Relaxed structures: P41212 SiO2(100) on Pnma SrGd2O4(001)

2 cells of SiO2(100) on 2 of SrGd2O4(001), with [001] along [010]; the film is strained by +1.5% and +0.7% in the plane and −0.2% along its normal. The learned potential PET-MAD placed the film on the substrate, for up to three pairs of terminations. DFT then relaxed up to 6 Å on each side of the interface, with the rest of the substrate held and the rest of the film rigid, and the same atoms of each slab alone.

The interface (32 Gd, 128 O, 32 Si and 16 Sr atoms), relaxed in r2SCAN+rVV10:
208
Lattice="6.9009 0 0 0 10.0542 0 0 0 56" pbc="T T F"
O 0.864 5.298 6.814
O 4.314 5.298 6.814
O 2.588 2.175 7.442
O 6.039 2.175 7.442
Sr 0.863 7.497 7.573
Sr 4.314 7.497 7.573
Gd 2.589 4.376 7.739
Gd 6.039 4.376 7.739
Gd 0.863 0.983 7.939
Gd 4.314 0.983 7.939
O 2.588 9.358 8.035
O 6.038 9.358 8.035
O 2.588 6.479 9.057
O 6.039 6.479 9.057
O 0.862 3.813 9.424
O 4.312 3.813 9.424
O 0.863 0.709 10.074
O 4.313 0.709 10.074
Gd 0.862 5.779 10.505
Gd 4.313 5.779 10.505
Gd 2.588 9.222 10.46
Gd 6.038 9.222 10.46
Sr 2.587 2.591 10.84
Sr 6.037 2.591 10.84
O 0.863 7.955 11.268
O 4.313 7.955 11.268
O 2.588 5.135 11.705
O 6.038 5.135 11.705
O 2.588 0.107 12.502
O 6.038 0.107 12.502
O 0.863 2.873 12.948
O 4.313 2.873 12.948
Sr 2.588 7.541 13.309
Sr 6.038 7.541 13.309
Gd 0.863 0.748 13.751
Gd 4.313 0.748 13.751
Gd 2.588 4.195 13.773
Gd 6.038 4.195 13.773
O 0.863 5.755 14.148
O 4.313 5.755 14.148
O 0.863 8.743 14.883
O 4.313 8.743 14.883
O 2.588 1.311 15.315
O 6.038 1.311 15.315
O 2.588 4.299 16.05
O 6.038 4.299 16.05
Gd 0.863 5.859 16.425
Gd 4.313 5.859 16.425
Gd 2.588 9.307 16.447
Gd 6.038 9.307 16.447
Sr 0.863 2.513 16.889
Sr 4.313 2.513 16.889
O 2.588 7.181 17.25
O 6.038 7.181 17.25
O 0.863 9.947 17.696
O 4.313 9.947 17.696
O 0.863 4.92 18.493
O 4.313 4.92 18.493
O 2.588 2.154 18.938
O 6.038 2.154 18.938
Sr 0.863 7.54 19.299
Sr 4.313 7.54 19.299
Gd 2.588 4.28 19.741
Gd 6.038 4.28 19.741
Gd 0.863 0.832 19.763
Gd 4.313 0.832 19.763
O 2.588 9.326 20.138
O 6.038 9.326 20.138
O 2.588 6.338 20.873
O 6.038 6.338 20.873
O 0.863 3.716 21.305
O 4.313 3.716 21.305
O 0.863 0.728 22.04
O 4.313 0.728 22.04
Gd 0.863 5.775 22.437
Gd 4.313 5.775 22.437
Gd 2.588 9.222 22.416
Gd 6.038 9.222 22.416
Sr 2.588 2.514 22.88
Sr 6.038 2.514 22.88
O 0.863 7.9 23.24
O 4.313 7.9 23.24
O 2.588 5.135 23.686
O 6.038 5.135 23.686
O 6.03 0.051 24.525
O 2.585 0.158 24.453
O 4.317 2.861 24.924
O 0.854 2.89 24.959
Sr 2.62 7.556 25.203
Sr 6.139 7.63 25.46
Gd 0.862 0.718 25.723
Gd 2.586 4.208 25.738
Gd 6.029 4.218 25.702
Gd 4.313 0.734 25.788
O 4.311 5.84 25.961
O 0.879 5.709 26.24
O 1.089 8.752 26.713
O 4.22 8.655 27.059
O 2.614 1.371 27.221
O 5.885 1.396 27.328
O 2.724 4.445 28.03
O 5.871 4.47 27.979
Gd 4.384 6.188 28.092
Gd 2.427 9.3 28.378
Gd 0.796 5.724 28.539
Sr 0.837 2.472 28.576
O 6.208 7.282 28.634
Sr 4.285 2.737 28.73
Gd 5.862 9.421 29.049
O 0.821 0.32 29.233
O 2.819 7.061 29.575
O 3.843 0.564 29.769
O 0.419 4.179 30.268
O 2.182 2.387 30.973
Si 3.063 0.971 31.145
Si 2.792 6.582 31.16
O 6.437 9.013 31.159
O 2.698 4.948 31.26
Si 1.482 3.858 31.413
O 2.195 9.754 31.571
O 1.449 7.242 31.737
Si 0.903 8.786 31.907
O 4.139 6.935 31.977
O 4.274 1.409 32.112
O 0.844 3.901 32.912
Si 4.674 6.834 33.516
O 0.773 8.974 33.511
Si 4.719 1.771 33.613
O 5.263 3.285 33.649
O 5.919 5.785 33.63
Si 6.503 4.291 33.916
O 5.117 8.32 33.947
O 5.903 0.797 34.079
Si 6.324 9.315 34.301
O 3.398 1.571 34.512
O 3.442 6.424 34.485
O 0.076 4.147 35.465
O 6.744 9.144 35.836
Si 2.955 1.302 36.034
Si 2.955 6.329 36.034
O 2.479 4.799 36.236
O 2.479 9.826 36.236
O 1.721 2.288 36.366
O 1.721 7.315 36.366
Si 1.241 3.816 36.567
Si 1.241 8.843 36.567
O 4.229 1.614 36.975
O 4.229 6.641 36.975
O 0.771 4.022 38.095
O 0.771 9.049 38.095
Si 4.689 1.822 38.507
Si 4.689 6.849 38.507
O 5.162 3.352 38.709
O 5.162 8.379 38.709
O 5.922 0.836 38.84
O 5.922 5.863 38.84
Si 6.401 4.335 39.039
Si 6.401 9.362 39.039
O 3.415 1.509 39.448
O 3.415 6.536 39.448
O 6.871 4.127 40.568
O 6.871 9.154 40.568
Si 2.955 1.302 40.979
Si 2.955 6.329 40.979
O 2.479 4.799 41.182
O 2.479 9.826 41.182
O 1.721 2.288 41.312
O 1.721 7.315 41.312
Si 1.241 3.816 41.512
Si 1.241 8.843 41.512
O 4.229 1.614 41.921
O 4.229 6.641 41.921
O 0.771 4.022 43.041
O 0.771 9.049 43.041
Si 4.689 1.822 43.452
Si 4.689 6.849 43.452
O 5.162 3.352 43.655
O 5.162 8.379 43.655
O 5.922 0.836 43.785
O 5.922 5.863 43.785
Si 6.401 4.335 43.985
Si 6.401 9.362 43.985
O 3.415 1.509 44.393
O 3.415 6.536 44.393
O 6.87 4.152 45.529
O 6.87 9.179 45.529
Si 2.991 1.334 45.94
Si 2.991 6.361 45.94
O 1.733 2.311 46.237
O 2.492 4.833 46.164
O 1.733 7.338 46.237
O 2.492 9.86 46.164
Si 1.275 3.829 46.438
Si 1.275 8.857 46.438
O 4.291 1.671 46.826
O 4.291 6.699 46.826
O 0.684 4.027 47.963
O 0.684 9.054 47.963
Si 6.135 4.409 48.433
Si 6.135 9.436 48.433
Si 4.389 1.788 48.483
Si 4.389 6.815 48.483
O 5.815 0.876 48.741
O 5.055 3.326 48.699
O 5.815 5.904 48.741
O 5.055 8.353 48.699
O 3.13 1.447 49.266
O 3.13 6.474 49.266

The strained slab of P41212 SiO2(100) alone (64 O and 32 Si atoms), relaxed in r2SCAN+rVV10:
96
Lattice="6.9009 0 0 0 10.0542 0 0 0 32" pbc="T T F"
O 6.55 4.186 6.832
O 6.572 9.288 6.839
O 1.64 2.339 7.284
O 2.343 4.786 7.295
O 1.621 7.372 7.284
O 2.368 9.806 7.308
Si 2.708 1.25 7.54
Si 2.688 6.281 7.542
Si 0.944 3.848 7.556
Si 0.952 8.894 7.561
O 4.149 1.62 8.043
O 4.131 6.647 8.043
O 0.873 3.916 9.218
O 0.876 8.942 9.224
Si 4.741 1.783 9.566
Si 4.737 6.81 9.562
O 5.958 0.775 9.834
O 5.201 3.296 9.792
O 5.955 5.802 9.824
O 5.203 8.322 9.785
Si 6.457 4.278 10.072
Si 6.457 9.304 10.074
O 3.438 1.456 10.477
O 3.437 6.483 10.478
O 6.87 4.131 11.631
O 6.867 9.153 11.633
Si 2.965 1.285 12.019
Si 2.965 6.312 12.019
O 2.489 4.782 12.221
O 2.489 9.809 12.221
O 1.731 2.271 12.351
O 1.731 7.298 12.351
Si 1.251 3.799 12.552
Si 1.251 8.826 12.552
O 4.239 1.597 12.96
O 4.239 6.624 12.96
O 0.781 4.005 14.08
O 0.781 9.032 14.08
Si 4.699 1.805 14.492
Si 4.699 6.832 14.492
O 5.172 3.335 14.694
O 5.172 8.362 14.694
O 5.932 0.819 14.825
O 5.932 5.846 14.825
Si 6.41 4.317 15.024
Si 6.41 9.345 15.024
O 3.425 1.492 15.433
O 3.425 6.519 15.433
O 6.881 4.11 16.553
O 6.881 9.137 16.553
Si 2.965 1.285 16.964
Si 2.965 6.312 16.964
O 2.489 4.782 17.167
O 2.489 9.809 17.167
O 1.731 2.271 17.297
O 1.731 7.298 17.297
Si 1.251 3.799 17.497
Si 1.251 8.826 17.497
O 4.239 1.597 17.906
O 4.239 6.624 17.906
O 0.781 4.005 19.026
O 0.781 9.032 19.026
Si 4.699 1.805 19.437
Si 4.699 6.832 19.437
O 5.172 3.335 19.64
O 5.172 8.362 19.64
O 5.932 0.819 19.77
O 5.932 5.846 19.77
Si 6.41 4.317 19.97
Si 6.41 9.345 19.97
O 3.425 1.492 20.378
O 3.425 6.519 20.378
O 6.88 4.135 21.514
O 6.88 9.162 21.514
Si 3.001 1.317 21.925
Si 3.001 6.344 21.925
O 2.502 4.816 22.149
O 2.502 9.843 22.149
O 1.743 2.294 22.222
O 1.743 7.321 22.222
Si 1.285 3.812 22.422
Si 1.285 8.84 22.422
O 4.301 1.655 22.811
O 4.301 6.682 22.811
O 0.694 4.01 23.948
O 0.694 9.037 23.948
Si 6.144 4.392 24.418
Si 6.144 9.419 24.418
Si 4.399 1.771 24.468
Si 4.399 6.798 24.468
O 5.825 0.86 24.726
O 5.065 3.308 24.684
O 5.825 5.887 24.726
O 5.065 8.336 24.684
O 3.14 1.43 25.251
O 3.14 6.457 25.251

The interface (32 Gd, 128 O, 32 Si and 16 Sr atoms), relaxed in r2SCAN+rVV10:
208
Lattice="6.9009 0 0 0 10.0542 0 0 0 57.6" pbc="T T F"
O 0.864 5.298 6.819
O 4.314 5.298 6.819
O 2.588 2.175 7.447
O 6.039 2.175 7.447
Sr 0.863 7.497 7.578
Sr 4.314 7.497 7.578
Gd 2.589 4.376 7.744
Gd 6.039 4.376 7.744
Gd 0.863 0.983 7.943
Gd 4.314 0.983 7.943
O 2.588 9.358 8.039
O 6.038 9.358 8.039
O 2.588 6.479 9.061
O 6.039 6.479 9.061
O 0.862 3.813 9.428
O 4.312 3.813 9.428
O 0.863 0.709 10.079
O 4.313 0.709 10.079
Gd 0.862 5.779 10.509
Gd 4.313 5.779 10.509
Gd 2.588 9.222 10.465
Gd 6.038 9.222 10.465
Sr 2.587 2.591 10.845
Sr 6.037 2.591 10.845
O 0.863 7.955 11.272
O 4.313 7.955 11.272
O 2.588 5.135 11.71
O 6.038 5.135 11.71
O 2.588 0.107 12.507
O 6.038 0.107 12.507
O 0.863 2.873 12.953
O 4.313 2.873 12.953
Sr 2.588 7.541 13.313
Sr 6.038 7.541 13.313
Gd 0.863 0.748 13.755
Gd 4.313 0.748 13.755
Gd 2.588 4.195 13.777
Gd 6.038 4.195 13.777
O 0.863 5.755 14.153
O 4.313 5.755 14.153
O 0.863 8.743 14.887
O 4.313 8.743 14.887
O 2.588 1.311 15.32
O 6.038 1.311 15.32
O 2.588 4.299 16.054
O 6.038 4.299 16.054
Gd 0.863 5.859 16.43
Gd 4.313 5.859 16.43
Gd 2.588 9.307 16.451
Gd 6.038 9.307 16.451
Sr 0.863 2.513 16.894
Sr 4.313 2.513 16.894
O 2.588 7.181 17.255
O 6.038 7.181 17.255
O 0.863 9.947 17.7
O 4.313 9.947 17.7
O 0.863 4.92 18.497
O 4.313 4.92 18.497
O 2.588 2.154 18.943
O 6.038 2.154 18.943
Sr 0.863 7.54 19.303
Sr 4.313 7.54 19.303
Gd 2.588 4.28 19.746
Gd 6.038 4.28 19.746
Gd 0.863 0.832 19.768
Gd 4.313 0.832 19.768
O 2.588 9.326 20.143
O 6.038 9.326 20.143
O 2.588 6.338 20.878
O 6.038 6.338 20.878
O 0.863 3.716 21.31
O 4.313 3.716 21.31
O 0.863 0.728 22.045
O 4.313 0.728 22.045
Gd 0.863 5.775 22.442
Gd 4.313 5.775 22.442
Gd 2.588 9.222 22.42
Gd 6.038 9.222 22.42
Sr 2.588 2.514 22.884
Sr 6.038 2.514 22.884
O 0.863 7.9 23.245
O 4.313 7.9 23.245
O 2.588 5.135 23.69
O 6.038 5.135 23.69
O 2.576 0.168 24.447
O 6.056 0.1 24.492
O 0.832 2.907 24.939
O 4.347 2.916 24.935
Sr 2.582 7.601 25.329
Sr 6.042 7.582 25.343
Gd 0.876 0.771 25.723
Gd 4.31 0.757 25.714
Gd 6.048 4.253 25.726
Gd 2.58 4.179 25.761
O 4.211 5.765 26.045
O 0.958 5.757 26.093
O 0.993 8.916 26.918
O 4.204 8.952 26.935
O 6 1.294 27.311
O 2.625 1.42 27.28
O 6.03 7.172 27.667
O 6.006 4.343 28.062
O 2.607 4.306 28.163
Gd 4.327 5.999 28.196
Gd 0.85 6.011 28.312
Gd 6.136 9.241 28.432
Gd 2.565 9.368 28.538
Sr 0.809 2.463 28.738
Sr 4.35 2.544 28.684
O 2.633 7.195 28.887
O 0.841 0.218 29.538
O 6.697 7.322 30.043
O 4.295 9.954 30.25
O 5.949 2.801 30.466
Si 6.527 7.373 31.584
Si 4.681 9.748 31.796
Si 6.237 2.253 31.895
O 6.207 5.765 32.071
O 5.278 8.255 32.107
O 5.817 0.765 32.298
O 0.855 2.562 32.425
O 0.948 7.72 32.466
Si 5.172 4.831 32.737
O 5.287 3.289 32.895
O 3.533 9.916 32.969
O 3.9 5.473 33.365
Si 1.281 2.812 33.96
Si 1.129 7.961 34.038
O 1.622 4.399 34.142
Si 2.825 0.285 34.344
O 2.539 1.89 34.35
O 1.434 9.495 34.41
Si 2.758 5.466 34.538
O 2.303 6.991 34.61
O 6.699 7.452 34.807
O 6.898 2.462 34.873
O 3.539 10.045 35.771
O 3.409 5.029 35.932
Si 6.37 2.218 36.367
Si 6.37 7.245 36.367
O 5.894 0.688 36.569
O 5.894 5.715 36.569
O 5.136 3.204 36.699
O 5.136 8.231 36.699
Si 4.656 4.732 36.9
Si 4.656 9.759 36.9
O 0.743 2.53 37.308
O 0.743 7.557 37.308
O 4.186 4.938 38.428
O 4.186 9.965 38.428
Si 1.202 2.738 38.84
Si 1.202 7.765 38.84
O 1.676 4.268 39.042
O 1.676 9.295 39.042
O 2.436 1.752 39.173
O 2.436 6.779 39.173
Si 2.914 0.223 39.373
Si 2.914 5.25 39.373
O 6.829 2.425 39.781
O 6.829 7.452 39.781
O 3.385 0.016 40.901
O 3.385 5.043 40.901
Si 6.37 2.218 41.312
Si 6.37 7.245 41.312
O 5.894 0.688 41.515
O 5.894 5.715 41.515
O 5.136 3.204 41.645
O 5.136 8.231 41.645
Si 4.656 4.732 41.845
Si 4.656 9.759 41.845
O 0.743 2.53 42.254
O 0.743 7.557 42.254
O 4.186 4.938 43.374
O 4.186 9.965 43.374
Si 1.202 2.738 43.785
Si 1.202 7.765 43.785
O 1.676 4.268 43.988
O 1.676 9.295 43.988
O 2.436 1.752 44.119
O 2.436 6.779 44.119
Si 2.914 0.223 44.318
Si 2.914 5.25 44.318
O 6.829 2.425 44.726
O 6.829 7.452 44.726
O 3.335 5.016 45.864
O 3.335 10.043 45.864
Si 6.265 2.145 46.197
Si 6.265 7.172 46.197
O 5.864 0.597 46.304
O 5.864 5.625 46.304
O 5.043 3.128 46.541
O 5.043 8.155 46.541
Si 4.633 4.685 46.778
Si 4.633 9.712 46.778
O 0.567 2.403 47.278
O 0.567 7.431 47.278
Si 1.667 2.819 48.31
O 4.32 4.941 48.317
Si 1.667 7.846 48.31
O 4.32 9.968 48.317
O 1.808 4.342 48.595
O 1.808 9.369 48.595
O 2.609 1.753 48.905
O 2.609 6.78 48.905
Si 3.087 0.189 49.38
Si 3.087 5.216 49.38
O 3.232 4.955 50.861
O 3.232 9.982 50.861

The strained slab of P41212 SiO2(100) alone (64 O and 32 Si atoms), relaxed in r2SCAN+rVV10:
96
Lattice="6.9009 0 0 0 10.0542 0 0 0 34.56" pbc="T T F"
O 6.811 7.514 6.794
O 5.324 4.227 8.099
Si 6.597 7.689 8.28
O 6.065 9.306 8.716
O 5.429 6.799 9.086
O 5.193 1.807 9.174
Si 6.026 3.229 9.182
O 0.682 2.789 9.323
Si 4.959 5.311 9.327
O 0.963 7.587 9.348
Si 5.125 0.257 9.385
O 3.463 5.285 9.929
O 3.974 9.841 10.342
O 5.748 4.301 10.409
Si 1.214 2.832 10.871
Si 1.148 7.86 10.899
O 2.488 1.839 11.061
O 1.513 9.432 11.161
O 1.537 4.328 11.333
Si 2.804 0.29 11.389
Si 2.745 5.397 11.37
O 2.308 6.938 11.541
O 6.707 7.536 11.738
O 6.888 2.247 11.757
O 3.518 5.04 12.736
O 3.399 0.089 12.866
Si 6.37 2.221 13.284
Si 6.37 7.248 13.284
O 5.894 0.692 13.486
O 5.894 5.719 13.486
O 5.136 3.207 13.616
O 5.136 8.235 13.616
Si 4.656 4.736 13.816
Si 4.656 9.763 13.816
O 0.743 2.534 14.225
O 0.743 7.561 14.225
O 4.186 4.942 15.345
O 4.186 9.969 15.345
Si 1.202 2.741 15.756
Si 1.202 7.769 15.756
O 1.676 4.272 15.959
O 1.676 9.299 15.959
O 2.436 1.755 16.09
O 2.436 6.782 16.09
Si 2.914 0.227 16.289
Si 2.914 5.254 16.289
O 6.829 2.429 16.697
O 6.829 7.456 16.697
O 3.384 0.019 17.818
O 3.384 5.046 17.818
Si 6.37 2.221 18.229
Si 6.37 7.248 18.229
O 5.894 0.692 18.432
O 5.894 5.719 18.432
O 5.136 3.207 18.562
O 5.136 8.235 18.562
Si 4.656 4.736 18.762
Si 4.656 9.763 18.762
O 0.743 2.534 19.17
O 0.743 7.561 19.17
O 4.186 4.942 20.291
O 4.186 9.969 20.291
Si 1.202 2.741 20.702
Si 1.202 7.769 20.702
O 1.676 4.272 20.905
O 1.676 9.299 20.905
O 2.436 1.755 21.035
O 2.436 6.782 21.035
Si 2.914 0.227 21.235
Si 2.914 5.254 21.235
O 6.829 2.429 21.643
O 6.829 7.456 21.643
O 3.335 5.019 22.781
O 3.335 10.046 22.781
Si 6.264 2.148 23.114
Si 6.264 7.176 23.114
O 5.864 0.601 23.221
O 5.864 5.628 23.221
O 5.043 3.132 23.458
O 5.043 8.159 23.458
Si 4.633 4.689 23.694
Si 4.633 9.716 23.694
O 0.567 2.407 24.195
O 0.567 7.434 24.195
Si 1.667 2.823 25.226
O 4.319 4.945 25.234
Si 1.667 7.85 25.226
O 4.319 9.972 25.234
O 1.808 4.346 25.512
O 1.808 9.373 25.512
O 2.609 1.757 25.821
O 2.609 6.784 25.821
Si 3.087 0.192 26.297
Si 3.087 5.219 26.297
O 3.232 4.959 27.777
O 3.232 9.986 27.777
